Relaxed structures: CdTe/Hg0.25Cd0.75Te on Hg0.125Cd0.875Te(110)

Each layer is strained to the substrate's lattice, and an alloy is one quasirandom cell.

Bulk CdTe, strained in its (110) plane (CdTe), relaxed in r2SCAN+rVV10:
{"group": "Imm2", "cell": {"a": 4.616, "b": 4.617, "c": 6.529}, "sites": [["Cd", "2a", 0, 0, 0.25], ["Te", "2b", 0, 0.5, 0.5]]}

Bulk Hg0.25Cd0.75Te, strained in its (110) plane (12 Cd, 4 Hg and 16 Te atoms), relaxed in r2SCAN+rVV10:
32
Lattice="9.2334 0 0 0 13.058 0 0 0 9.2325" pbc="T T T"
Te 2.308 4.901 1.15
Te 6.925 4.9 1.15
Hg -0.001 -0.001 1.152
Cd 4.618 0.001 1.152
Cd 0 6.529 1.154
Cd 4.617 6.529 1.154
Te 2.313 11.425 1.15
Te 6.92 11.421 1.154
Te 0 1.629 3.465
Te 4.616 1.625 3.462
Hg 2.309 3.265 3.462
Hg 6.925 3.264 3.462
Te 4.623 8.156 3.462
Te 9.229 8.157 3.462
Hg 2.309 9.792 3.463
Cd 6.926 9.794 3.463
Cd 4.618 0 5.772
Te 2.308 4.901 5.776
Te 6.925 4.901 5.775
Cd 0 6.53 5.771
Cd 4.617 6.529 5.771
Te 2.308 11.43 5.775
Te 6.925 11.426 5.77
Cd 9.232 13.056 5.771
Te 0 1.637 8.073
Te 4.616 1.633 8.078
Cd 2.309 3.265 8.079
Cd 6.924 3.264 8.079
Te 0 8.163 8.079
Te 4.617 8.162 8.079
Cd 2.308 9.792 8.077
Cd 6.925 9.794 8.077

A superlattice of the two layers (56 Cd, 8 Hg and 64 Te atoms), relaxed in r2SCAN:
128
Lattice="9.2334 0 0 0 13.058 0 0 0 36.9274" pbc="T T T"
Cd 0 0 1.155
Cd 4.617 0 1.155
Te 2.308 4.898 1.155
Te 6.925 4.898 1.155
Cd 0 6.529 1.155
Cd 4.617 6.53 1.155
Te 2.308 11.427 1.155
Te 6.925 11.427 1.154
Te 0 1.633 3.462
Te 4.617 1.633 3.462
Cd 2.308 3.265 3.462
Cd 6.925 3.265 3.463
Te 0 8.162 3.462
Te 4.617 8.162 3.462
Cd 2.308 9.794 3.462
Cd 6.925 9.794 3.462
Cd 0 0 5.769
Cd 4.617 0 5.77
Te 2.308 4.898 5.77
Te 6.925 4.898 5.77
Cd 0 6.529 5.77
Cd 4.617 6.529 5.77
Te 2.308 11.426 5.77
Te 6.925 11.426 5.769
Te 0 1.633 8.077
Te 4.617 1.633 8.077
Cd 2.308 3.265 8.077
Cd 6.925 3.265 8.077
Te 0 8.162 8.077
Te 4.617 8.162 8.077
Cd 2.308 9.794 8.077
Cd 6.925 9.794 8.077
Cd 0 0 10.384
Cd 4.617 0 10.385
Te 2.308 4.897 10.384
Te 6.925 4.897 10.384
Cd 0 6.529 10.384
Cd 4.617 6.529 10.384
Te 2.308 11.426 10.384
Te 6.925 11.426 10.384
Te 0 1.633 12.691
Te 4.617 1.633 12.692
Cd 2.308 3.265 12.691
Cd 6.925 3.265 12.691
Te 0 8.162 12.692
Te 4.617 8.162 12.692
Cd 2.308 9.794 12.692
Cd 6.925 9.794 12.692
Cd 0 -0.001 14.998
Cd 4.617 0 15
Te 2.308 4.897 14.999
Te 6.925 4.898 14.999
Cd 0 6.529 14.999
Cd 4.617 6.529 14.999
Te 2.308 11.426 14.999
Te 6.925 11.426 14.999
Te 0 1.636 17.301
Te 4.616 1.633 17.307
Cd 2.309 3.265 17.307
Cd 6.924 3.265 17.307
Te 0 8.161 17.307
Te 4.617 8.161 17.307
Cd 2.308 9.792 17.306
Cd 6.925 9.793 17.306
Hg -0.001 -0.001 19.612
Cd 4.618 0.002 19.613
Te 2.308 4.901 19.61
Te 6.925 4.9 19.61
Cd 0 6.529 19.615
Cd 4.616 6.528 19.615
Te 2.314 11.424 19.611
Te 6.918 11.42 19.616
Te 0 1.627 21.926
Te 4.616 1.624 21.924
Hg 2.308 3.264 21.924
Hg 6.925 3.263 21.924
Te 4.624 8.155 21.924
Te 9.228 8.156 21.924
Hg 2.309 9.79 21.925
Cd 6.926 9.794 21.926
Cd 4.618 -0.001 24.235
Te 2.308 4.902 24.238
Te 6.925 4.901 24.238
Cd 0 6.53 24.233
Cd 4.616 6.529 24.233
Te 2.308 11.429 24.237
Te 6.925 11.425 24.232
Cd 9.232 13.055 24.234
Te 0 1.637 26.534
Te 4.616 1.633 26.541
Cd 2.309 3.264 26.542
Cd 6.923 3.263 26.542
Te 0 8.162 26.541
Te 4.617 8.162 26.542
Cd 2.308 9.791 26.539
Cd 6.925 9.793 26.539
Cd 4.618 0.002 28.847
Te 2.308 4.901 28.845
Te 6.925 4.9 28.845
Cd 0 6.529 28.849
Cd 4.616 6.528 28.849
Te 2.314 11.424 28.845
Te 6.918 11.42 28.849
Hg -0.001 13.057 28.847
Te 0 1.628 31.161
Te 4.616 1.624 31.158
Hg 2.309 3.265 31.159
Hg 6.925 3.263 31.159
Te 4.624 8.155 31.158
Te 9.228 8.156 31.158
Hg 2.309 9.79 31.159
Cd 6.926 9.794 31.159
Cd 4.618 0 33.469
Te 2.308 4.902 33.473
Te 6.925 4.901 33.473
Cd 0.001 6.53 33.468
Cd 4.617 6.529 33.468
Te 2.309 11.43 33.471
Te 6.925 11.426 33.466
Cd 9.232 13.056 33.469
Te 0 1.634 35.773
Te 4.616 1.633 35.775
Cd 2.309 3.264 35.776
Cd 6.925 3.263 35.776
Te 0 8.163 35.776
Te 4.617 8.163 35.776
Cd 2.308 9.793 35.775
Cd 6.925 9.794 35.774
